Relaxed structures from a DFT study of these cases:
- H2 adsorbed on amorphous Al2O3 with 7.2 OH per nm², carrying the product of O-H* + Ru(EtCp)2 → O-Ru(EtCp)* + EtCpH
- the reaction Ru(EtCp)* + H2 → RuH(EtCp)* + H* (with that H on an atom that held the fragment) on amorphous Al2O3 with 7.2 OH per nm², carrying the product of O-H* + Ru(EtCp)2 → O-Ru(EtCp)* + EtCpH
- the reaction Ru(EtCp)* + H2 → RuH* + EtCpH on amorphous Al2O3 with 7.2 OH per nm², carrying the product of O-H* + Ru(EtCp)2 → O-Ru(EtCp)* + EtCpH

They can include metastable forms and reference structures, such as a clean host or a free molecule. Learned potentials proposed many of the starting structures, and made any amorphous part.

A slab (Al36C7H24O61Ru), relaxed in r2SCAN+rVV10 with the first 52 atoms held:
129
Lattice="10.3634 0 0 -0.0736 10.699 0 0 0 30" pbc="T T F"
H 0.559 4.656 6
H 9.607 0.713 6.198
H 5.632 10.403 6.731
O 0.467 5.129 6.828
O 9.748 10.666 6.761
H 9.216 6.821 7.071
O 5.081 10.394 7.52
H 5.85 3.325 7.611
H 1.074 0.032 7.696
O 8.667 6.339 7.703
O 9.895 2.857 7.856
O 7.309 9.059 7.923
O 7.394 1.112 8.008
O 5.21 2.731 8.013
O 2.407 3.369 8.13
Al 9.449 4.684 8.081
Al 1.776 5.05 8.104
O 2.843 6.349 8.106
Al 8.641 10.293 8.097
O 1.708 0.529 8.281
Al 1.059 2.227 8.485
Al 5.694 1.061 8.626
O 7.882 4.029 8.639
O 9.609 8.793 8.656
Al 8.473 2.212 8.85
Al 5.698 9.097 8.78
Al 8.071 7.672 8.858
O 3.776 9.044 9.201
Al 3.864 3.176 9.336
O 0.419 4.942 9.326
O 9.387 0.712 9.424
Al 3.141 7.388 9.432
O 4.031 1.361 9.509
O 6.329 7.542 9.528
Al 2.936 10.63 9.5
O 5.972 10.427 9.972
Al 6.879 4.149 10.114
O 0.801 2.328 10.245
O 5.134 4.168 10.174
Al 10.305 8.272 10.16
O 1.593 7.613 10.329
O 9.011 7.104 10.36
O 7.605 2.534 10.503
O 2.728 4.054 10.619
Al 0.226 0.58 10.739
O 4.096 6.629 10.674
Al 0.954 4.024 10.782
O 1.936 10.629 10.955
O 7.274 5.504 11.122
Al 5.875 6.843 11.183
O 9.971 9.604 11.252
Al 4.009 4.947 11.604
Al 5.886 10.131 11.64
Al 8.894 5.935 11.694
O 10.054 4.561 11.942
Al 8.017 1.825 12.088
Al 1.991 7.267 12.079
O 9.735 1.315 12.219
O 6.37 8.452 12.18
O 4.39 10.558 12.491
O 6.867 0.582 12.582
O 2.485 5.649 12.576
O 5.23 5.963 12.618
O 0.274 7.422 12.659
Al 2.557 10.412 12.699
O 4.533 3.532 12.775
Al 10.11 9.127 12.896
O 2.728 8.541 13.055
O 7.638 3.138 13.171
O 2.339 1.427 13.365
O 8.617 5.938 13.502
O 0.875 10.244 13.54
Al 0.387 1.224 13.737
Al 6.029 3.349 13.785
Al 9.68 4.363 13.808
Al 3.5 2.604 13.873
Al 7.072 8.506 13.853
O 8.822 8.616 13.948
Al 5.357 0.241 14.031
O 0.363 2.96 14.213
Al 2.269 5.37 14.32
Al 5.117 6.164 14.317
O 0.55 5.528 14.546
Al 9.954 7.048 14.456
O 5.093 1.924 14.596
H 1.241 3.27 14.609
O 6.612 9.972 14.747
O 2.7 3.788 14.848
O 6.487 7.153 14.79
O 6.038 4.738 14.902
O 3.485 6.597 14.886
Al 2.831 8.358 14.928
O 3.864 10.001 14.857
O 9.432 0.979 14.99
Al 7.637 5.649 15.065
O 0.964 8.066 15.175
O 8.637 4.149 15.323
Al 8.076 0.001 15.639
H 3.846 10.111 15.823
Al 8.899 2.502 15.95
O 8.841 6.748 15.938
H 0.731 8.553 15.975
O 7.42 1.537 16.237
H 8.559 7.603 16.328
O 3.014 8.689 16.676
O 8.501 9.428 16.732
H 4.13 4.453 16.848
H 5.449 0.195 17.053
H 4.607 0.547 17.099
Ru 5.558 1.925 17.067
H 2.107 2.783 17.297
H 2.849 7.997 17.315
O 9.813 2.627 17.41
H 10.182 3.489 17.606
C 4.617 3.833 17.587
H 6.746 4.55 17.562
H 8.768 9.677 17.618
H 2.532 0.362 17.889
C 6.002 3.859 17.925
C 2.497 2.504 18.279
C 3.962 2.791 18.305
H 1.019 0.983 18.558
C 2.104 1.07 18.604
C 6.237 2.784 18.854
H 2.01 3.174 19
C 4.982 2.134 19.084
H 7.19 2.513 19.284
H 2.434 0.776 19.604
H 4.831 1.276 19.722

A slab (Al36C7H24O61Ru), relaxed in r2SCAN+rVV10 with the first 52 atoms held:
129
Lattice="10.3634 0 0 -0.0736 10.699 0 0 0 30" pbc="T T F"
H 0.559 4.656 6
H 9.607 0.713 6.198
H 5.632 10.403 6.731
O 0.467 5.129 6.828
O 9.748 10.666 6.761
H 9.216 6.821 7.071
O 5.081 10.394 7.52
H 5.85 3.325 7.611
H 1.074 0.032 7.696
O 8.667 6.339 7.703
O 9.895 2.857 7.856
O 7.309 9.059 7.923
O 7.394 1.112 8.008
O 5.21 2.731 8.013
O 2.407 3.369 8.13
Al 9.449 4.684 8.081
Al 1.776 5.05 8.104
O 2.843 6.349 8.106
Al 8.641 10.293 8.097
O 1.708 0.529 8.281
Al 1.059 2.227 8.485
Al 5.694 1.061 8.626
O 7.882 4.029 8.639
O 9.609 8.793 8.656
Al 8.473 2.212 8.85
Al 5.698 9.097 8.78
Al 8.071 7.672 8.858
O 3.776 9.044 9.201
Al 3.864 3.176 9.336
O 0.419 4.942 9.326
O 9.387 0.712 9.424
Al 3.141 7.388 9.432
O 4.031 1.361 9.509
O 6.329 7.542 9.528
Al 2.936 10.63 9.5
O 5.972 10.427 9.972
Al 6.879 4.149 10.114
O 0.801 2.328 10.245
O 5.134 4.168 10.174
Al 10.305 8.272 10.16
O 1.593 7.613 10.329
O 9.011 7.104 10.36
O 7.605 2.534 10.503
O 2.728 4.054 10.619
Al 0.226 0.58 10.739
O 4.096 6.629 10.674
Al 0.954 4.024 10.782
O 1.936 10.629 10.955
O 7.274 5.504 11.122
Al 5.875 6.843 11.183
O 9.971 9.604 11.252
Al 4.009 4.947 11.604
Al 5.89 10.133 11.642
Al 8.892 5.933 11.694
O 10.054 4.563 11.943
Al 8.018 1.827 12.087
Al 1.992 7.272 12.08
O 9.733 1.314 12.222
O 6.37 8.447 12.171
O 4.39 10.551 12.491
O 6.87 0.585 12.581
O 2.48 5.65 12.569
O 5.231 5.96 12.617
O 0.279 7.434 12.671
Al 2.554 10.41 12.709
O 4.54 3.53 12.768
Al 10.105 9.136 12.898
O 2.735 8.537 13.061
O 7.639 3.139 13.173
O 2.328 1.436 13.342
O 8.618 5.945 13.502
O 0.872 10.247 13.547
Al 0.381 1.229 13.741
Al 3.49 2.608 13.849
Al 6.029 3.341 13.788
Al 9.682 4.366 13.811
Al 7.066 8.492 13.842
O 8.814 8.631 13.95
Al 5.328 0.236 14.039
O 0.364 2.963 14.214
Al 2.265 5.374 14.311
Al 5.119 6.15 14.316
O 0.549 5.532 14.549
Al 9.959 7.055 14.458
O 5.066 1.922 14.593
H 1.247 3.274 14.598
O 6.577 9.949 14.729
O 2.698 3.79 14.828
O 6.487 7.144 14.787
O 6.041 4.728 14.909
O 3.489 6.585 14.878
Al 2.841 8.351 14.936
O 3.783 10.047 14.852
O 9.427 0.991 15.004
Al 7.638 5.652 15.068
O 0.976 8.068 15.186
O 8.638 4.158 15.322
Al 8.052 0 15.596
H 3.699 10.267 15.796
O 8.842 6.761 15.937
Al 8.833 2.507 15.955
H 0.778 8.478 16.037
O 7.35 1.538 16.136
H 2.296 0.974 16.255
H 8.548 7.613 16.323
H 4.136 4.389 16.723
O 3.065 8.616 16.684
O 8.432 9.454 16.738
H 5.23 0.129 16.801
Ru 5.503 1.838 17.016
H 1.893 3.167 17.214
H 0.9 0.849 17.331
C 1.975 1.023 17.3
H 2.97 7.869 17.273
H 5.726 0.243 17.527
O 9.593 2.622 17.5
C 4.517 3.739 17.496
H 8.82 9.728 17.57
H 9.99 3.46 17.733
H 2.486 0.22 17.834
H 6.63 4.429 17.759
C 2.297 2.399 17.875
C 5.837 3.741 18.009
C 3.756 2.666 18.07
H 1.788 2.51 18.839
C 4.654 1.981 18.944
C 5.948 2.621 18.906
H 4.407 1.105 19.528
H 6.824 2.343 19.471

A slab (Al36C7H22O61Ru), relaxed in r2SCAN+rVV10 with the first 52 atoms held:
127
Lattice="10.3634 0 0 -0.0736 10.699 0 0 0 30" pbc="T T F"
H 0.559 4.656 6
H 9.607 0.713 6.198
H 5.632 10.403 6.731
O 0.467 5.129 6.828
O 9.748 10.666 6.761
H 9.216 6.821 7.071
O 5.081 10.394 7.52
H 5.85 3.325 7.611
H 1.074 0.032 7.696
O 8.667 6.339 7.703
O 9.895 2.857 7.856
O 7.309 9.059 7.923
O 7.394 1.112 8.008
O 5.21 2.731 8.013
O 2.407 3.369 8.13
Al 9.449 4.684 8.081
Al 1.776 5.05 8.104
O 2.843 6.349 8.106
Al 8.641 10.293 8.097
O 1.708 0.529 8.281
Al 1.059 2.227 8.485
Al 5.694 1.061 8.626
O 7.882 4.029 8.639
O 9.609 8.793 8.656
Al 8.473 2.212 8.85
Al 5.698 9.097 8.78
Al 8.071 7.672 8.858
O 3.776 9.044 9.201
Al 3.864 3.176 9.336
O 0.419 4.942 9.326
O 9.387 0.712 9.424
Al 3.141 7.388 9.432
O 4.031 1.361 9.509
O 6.329 7.542 9.528
Al 2.936 10.63 9.5
O 5.972 10.427 9.972
Al 6.879 4.149 10.114
O 0.801 2.328 10.245
O 5.134 4.168 10.174
Al 10.305 8.272 10.16
O 1.593 7.613 10.329
O 9.011 7.104 10.36
O 7.605 2.534 10.503
O 2.728 4.054 10.619
Al 0.226 0.58 10.739
O 4.096 6.629 10.674
Al 0.954 4.024 10.782
O 1.936 10.629 10.955
O 7.274 5.504 11.122
Al 5.875 6.843 11.183
O 9.971 9.604 11.252
Al 4.009 4.947 11.604
Al 5.886 10.129 11.642
Al 8.893 5.935 11.698
O 10.054 4.562 11.94
Al 8.023 1.821 12.084
Al 1.994 7.275 12.084
O 9.736 1.312 12.214
O 6.365 8.45 12.187
O 4.387 10.546 12.504
O 6.864 0.586 12.579
O 2.487 5.656 12.572
O 5.235 5.953 12.622
O 0.277 7.426 12.661
Al 2.548 10.411 12.696
O 4.534 3.524 12.756
Al 10.1 9.127 12.897
O 2.735 8.547 13.069
O 7.659 3.15 13.157
O 2.345 1.418 13.366
O 8.612 5.931 13.508
O 0.871 10.242 13.536
Al 0.374 1.216 13.739
Al 6.041 3.368 13.736
Al 9.672 4.357 13.807
Al 3.498 2.606 13.861
Al 7.068 8.497 13.865
O 8.815 8.602 13.941
Al 5.349 0.228 14.035
O 0.353 2.95 14.205
Al 2.262 5.371 14.315
Al 5.118 6.148 14.326
O 0.544 5.524 14.54
Al 9.953 7.046 14.454
O 5.114 1.929 14.567
H 1.23 3.262 14.606
O 2.688 3.785 14.82
O 6.485 7.142 14.802
O 6.602 9.969 14.753
O 6.046 4.717 14.904
O 3.487 6.588 14.883
Al 2.838 8.354 14.941
O 3.879 10.011 14.919
O 9.399 0.966 14.965
Al 7.643 5.641 15.087
O 0.969 8.064 15.17
O 8.645 4.145 15.338
Al 8.04 0.029 15.654
Al 8.927 2.492 15.94
O 8.846 6.755 15.942
H 3.899 10.119 15.886
H 0.772 8.464 16.026
O 7.387 1.587 16.225
H 8.556 7.608 16.33
O 3.002 8.613 16.698
O 8.449 9.456 16.75
Ru 5.505 2.205 16.796
H 3.798 4.478 17.057
H 2.644 2.068 17.306
O 9.99 2.498 17.295
H 2.916 7.861 17.282
C 4.193 3.646 17.619
H 8.808 9.713 17.601
C 3.592 2.365 17.734
H 10.265 3.335 17.666
H 5.759 9.818 17.799
H 3.36 10.386 18.222
C 5.449 3.612 18.329
H 6.153 4.429 18.407
C 4.478 1.514 18.492
C 5.364 9.887 18.816
C 4.213 0.096 18.869
C 5.618 2.308 18.884
H 5.103 8.878 19.136
H 6.471 1.966 19.45
H 6.166 10.249 19.462
H 3.802 0.098 19.887

A slab (Al36C7H24O61Ru), relaxed in r2SCAN+rVV10 with the first 52 atoms held:
129
Lattice="10.3634 0 0 -0.0736 10.699 0 0 0 30" pbc="T T F"
H 0.559 4.656 6
H 9.607 0.713 6.198
H 5.632 10.403 6.731
O 0.467 5.129 6.828
O 9.748 10.666 6.761
H 9.216 6.821 7.071
O 5.081 10.394 7.52
H 5.85 3.325 7.611
H 1.074 0.032 7.696
O 8.667 6.339 7.703
O 9.895 2.857 7.856
O 7.309 9.059 7.923
O 7.394 1.112 8.008
O 5.21 2.731 8.013
O 2.407 3.369 8.13
Al 9.449 4.684 8.081
Al 1.776 5.05 8.104
O 2.843 6.349 8.106
Al 8.641 10.293 8.097
O 1.708 0.529 8.281
Al 1.059 2.227 8.485
Al 5.694 1.061 8.626
O 7.882 4.029 8.639
O 9.609 8.793 8.656
Al 8.473 2.212 8.85
Al 5.698 9.097 8.78
Al 8.071 7.672 8.858
O 3.776 9.044 9.201
Al 3.864 3.176 9.336
O 0.419 4.942 9.326
O 9.387 0.712 9.424
Al 3.141 7.388 9.432
O 4.031 1.361 9.509
O 6.329 7.542 9.528
Al 2.936 10.63 9.5
O 5.972 10.427 9.972
Al 6.879 4.149 10.114
O 0.801 2.328 10.245
O 5.134 4.168 10.174
Al 10.305 8.272 10.16
O 1.593 7.613 10.329
O 9.011 7.104 10.36
O 7.605 2.534 10.503
O 2.728 4.054 10.619
Al 0.226 0.58 10.739
O 4.096 6.629 10.674
Al 0.954 4.024 10.782
O 1.936 10.629 10.955
O 7.274 5.504 11.122
Al 5.875 6.843 11.183
O 9.971 9.604 11.252
Al 4.009 4.947 11.604
Al 5.888 10.121 11.637
Al 8.892 5.937 11.702
O 10.055 4.564 11.943
Al 8.021 1.82 12.084
Al 1.994 7.273 12.084
O 9.734 1.312 12.214
O 6.368 8.446 12.187
O 4.386 10.544 12.484
O 6.861 0.582 12.578
O 2.49 5.656 12.577
O 5.236 5.955 12.624
O 0.277 7.424 12.658
Al 2.549 10.411 12.696
O 4.534 3.525 12.751
Al 10.103 9.126 12.897
O 2.731 8.548 13.066
O 7.66 3.146 13.16
O 2.34 1.422 13.362
O 8.61 5.932 13.515
O 0.869 10.244 13.54
Al 0.369 1.217 13.739
Al 6.041 3.368 13.734
Al 9.674 4.364 13.81
Al 3.495 2.609 13.854
Al 7.071 8.489 13.866
O 8.817 8.601 13.94
Al 5.354 0.225 14.012
O 0.35 2.95 14.214
Al 2.269 5.376 14.323
Al 5.119 6.145 14.33
O 5.11 1.924 14.545
O 0.549 5.526 14.542
Al 9.956 7.047 14.451
H 1.228 3.264 14.609
O 6.599 9.964 14.747
O 2.697 3.788 14.826
O 6.487 7.137 14.809
O 6.04 4.708 14.908
O 3.491 6.6 14.888
Al 2.842 8.365 14.941
O 3.877 10.01 14.887
O 9.388 0.968 14.966
Al 7.64 5.643 15.114
O 0.974 8.064 15.169
O 8.649 4.153 15.342
Al 8.02 0.041 15.653
H 3.905 10.171 15.845
Al 8.91 2.498 15.927
O 8.86 6.77 15.942
H 0.771 8.482 16.014
O 7.36 1.61 16.202
H 8.565 7.621 16.326
O 2.996 8.653 16.7
Ru 5.409 1.989 16.778
O 8.415 9.491 16.781
H 2.493 2.167 17.002
O 9.95 2.476 17.302
H 2.854 7.915 17.293
H 6.677 5.098 17.408
H 8.921 9.765 17.548
C 3.411 2.1 17.567
H 7.147 5.635 17.633
H 10.2 3.303 17.713
H 4.008 4.237 17.788
H 3.663 10.589 17.801
C 4.075 0.904 17.985
C 4.206 3.196 18.004
C 5.26 1.254 18.738
C 5.334 2.681 18.749
H 6.229 10.12 18.679
H 8.051 1.276 18.795
H 6.115 3.271 19.205
C 6.203 0.275 19.358
C 7.577 0.849 19.681
H 8.231 0.073 20.082
H 5.665 10.582 20.272
H 7.51 1.636 20.436

A slab (Al36C7H24O61Ru), relaxed in r2SCAN+rVV10 with the first 52 atoms held:
129
Lattice="10.3634 0 0 -0.0736 10.699 0 0 0 30" pbc="T T F"
H 0.559 4.656 6
H 9.607 0.713 6.198
H 5.632 10.403 6.731
O 0.467 5.129 6.828
O 9.748 10.666 6.761
H 9.216 6.821 7.071
O 5.081 10.394 7.52
H 5.85 3.325 7.611
H 1.074 0.032 7.696
O 8.667 6.339 7.703
O 9.895 2.857 7.856
O 7.309 9.059 7.923
O 7.394 1.112 8.008
O 5.21 2.731 8.013
O 2.407 3.369 8.13
Al 9.449 4.684 8.081
Al 1.776 5.05 8.104
O 2.843 6.349 8.106
Al 8.641 10.293 8.097
O 1.708 0.529 8.281
Al 1.059 2.227 8.485
Al 5.694 1.061 8.626
O 7.882 4.029 8.639
O 9.609 8.793 8.656
Al 8.473 2.212 8.85
Al 5.698 9.097 8.78
Al 8.071 7.672 8.858
O 3.776 9.044 9.201
Al 3.864 3.176 9.336
O 0.419 4.942 9.326
O 9.387 0.712 9.424
Al 3.141 7.388 9.432
O 4.031 1.361 9.509
O 6.329 7.542 9.528
Al 2.936 10.63 9.5
O 5.972 10.427 9.972
Al 6.879 4.149 10.114
O 0.801 2.328 10.245
O 5.134 4.168 10.174
Al 10.305 8.272 10.16
O 1.593 7.613 10.329
O 9.011 7.104 10.36
O 7.605 2.534 10.503
O 2.728 4.054 10.619
Al 0.226 0.58 10.739
O 4.096 6.629 10.674
Al 0.954 4.024 10.782
O 1.936 10.629 10.955
O 7.274 5.504 11.122
Al 5.875 6.843 11.183
O 9.971 9.604 11.252
Al 4.009 4.947 11.604
Al 5.884 10.13 11.643
Al 8.894 5.936 11.698
O 10.055 4.563 11.941
Al 8.023 1.821 12.085
Al 1.994 7.275 12.085
O 9.736 1.313 12.213
O 6.363 8.45 12.186
O 4.386 10.547 12.505
O 6.864 0.585 12.58
O 2.487 5.655 12.571
O 5.236 5.952 12.621
O 0.278 7.425 12.66
Al 2.547 10.41 12.697
O 4.53 3.524 12.757
Al 10.1 9.126 12.897
O 2.735 8.546 13.071
O 7.656 3.149 13.157
O 2.342 1.418 13.367
O 8.613 5.932 13.508
O 0.869 10.241 13.536
Al 0.374 1.216 13.738
Al 6.039 3.369 13.735
Al 9.676 4.361 13.808
Al 3.496 2.605 13.863
Al 7.067 8.497 13.864
O 8.814 8.602 13.94
Al 5.347 0.229 14.037
O 0.351 2.95 14.208
Al 2.263 5.369 14.314
Al 5.117 6.148 14.325
O 0.547 5.528 14.542
Al 9.954 7.049 14.457
O 5.111 1.931 14.569
H 1.23 3.261 14.61
O 2.685 3.784 14.823
O 6.484 7.142 14.8
O 6.599 9.968 14.754
O 6.046 4.717 14.903
O 3.486 6.586 14.881
Al 2.84 8.353 14.944
O 3.876 10.013 14.92
O 9.391 0.968 14.956
Al 7.642 5.642 15.085
O 0.968 8.069 15.176
O 8.646 4.148 15.337
Al 8.036 0.031 15.65
Al 8.922 2.494 15.929
O 8.844 6.755 15.942
H 3.9 10.123 15.887
H 0.741 8.529 15.993
O 7.385 1.59 16.221
H 8.553 7.608 16.329
O 3.032 8.603 16.699
O 8.455 9.461 16.744
Ru 5.516 2.239 16.797
H 0.958 0.395 16.92
H 1.398 10.548 16.907
H 3.818 4.518 17.059
H 2.663 2.111 17.324
O 9.991 2.482 17.282
H 2.896 7.859 17.286
C 4.214 3.687 17.622
H 8.874 9.717 17.567
C 3.612 2.409 17.748
H 10.275 3.313 17.663
H 5.831 9.888 17.857
H 3.406 10.42 18.222
C 5.475 3.655 18.323
H 6.183 4.47 18.391
C 4.503 1.558 18.501
C 4.242 0.14 18.882
C 5.646 2.353 18.882
C 5.4 9.941 18.86
H 5.135 8.925 19.157
H 6.504 2.012 19.441
H 6.177 10.298 19.539
H 3.807 0.144 19.89

A slab (Al36C7H22O61Ru), relaxed in r2SCAN+rVV10 with the first 52 atoms held:
127
Lattice="10.3634 0 0 -0.0736 10.699 0 0 0 30" pbc="T T F"
H 0.559 4.656 6
H 9.607 0.713 6.198
H 5.632 10.403 6.731
O 0.467 5.129 6.828
O 9.748 10.666 6.761
H 9.216 6.821 7.071
O 5.081 10.394 7.52
H 5.85 3.325 7.611
H 1.074 0.032 7.696
O 8.667 6.339 7.703
O 9.895 2.857 7.856
O 7.309 9.059 7.923
O 7.394 1.112 8.008
O 5.21 2.731 8.013
O 2.407 3.369 8.13
Al 9.449 4.684 8.081
Al 1.776 5.05 8.104
O 2.843 6.349 8.106
Al 8.641 10.293 8.097
O 1.708 0.529 8.281
Al 1.059 2.227 8.485
Al 5.694 1.061 8.626
O 7.882 4.029 8.639
O 9.609 8.793 8.656
Al 8.473 2.212 8.85
Al 5.698 9.097 8.78
Al 8.071 7.672 8.858
O 3.776 9.044 9.201
Al 3.864 3.176 9.336
O 0.419 4.942 9.326
O 9.387 0.712 9.424
Al 3.141 7.388 9.432
O 4.031 1.361 9.509
O 6.329 7.542 9.528
Al 2.936 10.63 9.5
O 5.972 10.427 9.972
Al 6.879 4.149 10.114
O 0.801 2.328 10.245
O 5.134 4.168 10.174
Al 10.305 8.272 10.16
O 1.593 7.613 10.329
O 9.011 7.104 10.36
O 7.605 2.534 10.503
O 2.728 4.054 10.619
Al 0.226 0.58 10.739
O 4.096 6.629 10.674
Al 0.954 4.024 10.782
O 1.936 10.629 10.955
O 7.274 5.504 11.122
Al 5.875 6.843 11.183
O 9.971 9.604 11.252
Al 4.009 4.947 11.604
Al 5.887 10.121 11.637
Al 8.893 5.935 11.698
O 10.056 4.565 11.941
Al 8.018 1.82 12.085
Al 1.995 7.276 12.086
O 9.731 1.312 12.213
O 6.368 8.446 12.185
O 4.386 10.543 12.484
O 6.861 0.579 12.579
O 2.492 5.659 12.578
O 5.237 5.954 12.625
O 0.28 7.426 12.663
Al 2.549 10.413 12.697
O 4.534 3.528 12.752
Al 10.103 9.128 12.897
O 2.73 8.551 13.069
O 7.653 3.149 13.156
O 2.345 1.42 13.363
O 8.614 5.931 13.509
O 0.865 10.248 13.541
Al 0.367 1.222 13.738
Al 6.038 3.371 13.737
Al 9.681 4.362 13.81
Al 3.496 2.609 13.855
Al 7.072 8.492 13.863
O 8.817 8.6 13.938
Al 5.356 0.225 14.011
O 0.366 2.957 14.194
Al 2.269 5.38 14.325
Al 5.117 6.147 14.331
O 5.112 1.924 14.543
O 0.549 5.527 14.545
Al 9.957 7.049 14.455
H 1.241 3.267 14.596
O 6.602 9.964 14.749
O 2.704 3.794 14.824
O 6.487 7.138 14.802
O 6.042 4.712 14.916
O 3.492 6.604 14.891
Al 2.841 8.368 14.945
O 3.881 10.011 14.89
O 9.382 0.989 14.964
Al 7.643 5.642 15.086
O 0.975 8.065 15.175
O 8.644 4.147 15.335
Al 8.03 0.038 15.648
Al 8.888 2.498 15.948
O 8.848 6.756 15.942
H 3.92 10.158 15.851
H 0.787 8.451 16.039
O 7.351 1.59 16.221
H 8.558 7.608 16.329
O 2.997 8.654 16.706
O 8.47 9.475 16.741
Ru 5.393 1.986 16.775
H 2.484 2.28 16.996
O 9.936 2.491 17.316
H 2.953 7.899 17.291
H 8.92 9.74 17.546
C 3.398 2.183 17.562
H 10.2 3.323 17.705
H 4.087 4.296 17.754
H 5.962 9.488 17.818
H 3.555 10.667 17.808
C 4.01 0.966 17.993
C 4.24 3.251 17.984
C 5.211 1.274 18.741
C 5.347 2.697 18.733
C 5.865 9.56 18.903
H 7.165 0.621 19.212
H 6.156 3.255 19.182
H 4.877 9.184 19.175
H 6.612 8.898 19.343
C 6.135 0.293 19.387
H 5.982 0.336 20.473

A slab (Al36C7H22O61Ru), relaxed in r2SCAN+rVV10 with the first 52 atoms held:
127
Lattice="10.3634 0 0 -0.0736 10.699 0 0 0 30" pbc="T T F"
H 0.559 4.656 6
H 9.607 0.713 6.198
H 5.632 10.403 6.731
O 0.467 5.129 6.828
O 9.748 10.666 6.761
H 9.216 6.821 7.071
O 5.081 10.394 7.52
H 5.85 3.325 7.611
H 1.074 0.032 7.696
O 8.667 6.339 7.703
O 9.895 2.857 7.856
O 7.309 9.059 7.923
O 7.394 1.112 8.008
O 5.21 2.731 8.013
O 2.407 3.369 8.13
Al 9.449 4.684 8.081
Al 1.776 5.05 8.104
O 2.843 6.349 8.106
Al 8.641 10.293 8.097
O 1.708 0.529 8.281
Al 1.059 2.227 8.485
Al 5.694 1.061 8.626
O 7.882 4.029 8.639
O 9.609 8.793 8.656
Al 8.473 2.212 8.85
Al 5.698 9.097 8.78
Al 8.071 7.672 8.858
O 3.776 9.044 9.201
Al 3.864 3.176 9.336
O 0.419 4.942 9.326
O 9.387 0.712 9.424
Al 3.141 7.388 9.432
O 4.031 1.361 9.509
O 6.329 7.542 9.528
Al 2.936 10.63 9.5
O 5.972 10.427 9.972
Al 6.879 4.149 10.114
O 0.801 2.328 10.245
O 5.134 4.168 10.174
Al 10.305 8.272 10.16
O 1.593 7.613 10.329
O 9.011 7.104 10.36
O 7.605 2.534 10.503
O 2.728 4.054 10.619
Al 0.226 0.58 10.739
O 4.096 6.629 10.674
Al 0.954 4.024 10.782
O 1.936 10.629 10.955
O 7.274 5.504 11.122
Al 5.875 6.843 11.183
O 9.971 9.604 11.252
Al 4.009 4.947 11.604
Al 5.888 10.122 11.637
Al 8.894 5.937 11.699
O 10.056 4.564 11.943
Al 8.019 1.821 12.085
Al 1.991 7.273 12.086
O 9.733 1.314 12.213
O 6.369 8.446 12.184
O 4.385 10.542 12.483
O 6.861 0.581 12.576
O 2.488 5.655 12.576
O 5.235 5.954 12.626
O 0.273 7.423 12.659
Al 2.548 10.409 12.697
O 4.531 3.528 12.755
Al 10.101 9.126 12.897
O 2.727 8.547 13.068
O 7.652 3.148 13.158
O 2.336 1.422 13.359
O 8.612 5.933 13.51
O 0.867 10.243 13.542
Al 0.369 1.218 13.737
Al 6.036 3.368 13.741
Al 9.68 4.367 13.81
Al 3.491 2.608 13.854
Al 7.069 8.492 13.863
O 8.816 8.603 13.945
Al 5.349 0.225 14.012
O 0.35 2.951 14.215
Al 2.268 5.374 14.323
Al 5.113 6.147 14.332
O 5.106 1.923 14.544
O 0.549 5.531 14.545
Al 9.952 7.049 14.458
H 1.229 3.262 14.613
O 6.595 9.965 14.744
O 2.693 3.787 14.826
O 6.484 7.138 14.801
O 6.038 4.712 14.916
O 3.484 6.601 14.886
Al 2.838 8.365 14.946
O 3.867 10.016 14.884
O 9.385 0.967 14.959
Al 7.637 5.642 15.088
O 0.963 8.071 15.18
O 8.645 4.153 15.335
Al 8.018 0.04 15.649
H 3.882 10.193 15.84
Al 8.908 2.497 15.92
O 8.842 6.756 15.945
H 0.72 8.57 15.969
O 7.358 1.609 16.195
H 8.549 7.603 16.339
O 3.01 8.657 16.698
Ru 5.408 1.981 16.776
O 8.422 9.489 16.774
H 2.491 2.174 17.016
O 9.954 2.474 17.291
H 2.759 7.954 17.298
C 3.413 2.107 17.575
H 8.834 9.772 17.592
H 10.196 3.298 17.712
H 4.025 4.242 17.772
H 3.659 10.596 17.822
C 4.074 0.911 17.998
C 4.217 3.203 17.996
C 5.266 1.262 18.742
C 5.347 2.689 18.74
H 6.211 10.115 18.695
H 8.058 1.255 18.767
H 6.137 3.28 19.179
C 6.206 0.281 19.363
C 7.589 0.843 19.662
H 8.24 0.065 20.066
H 5.675 10.606 20.288
H 7.542 1.639 20.408
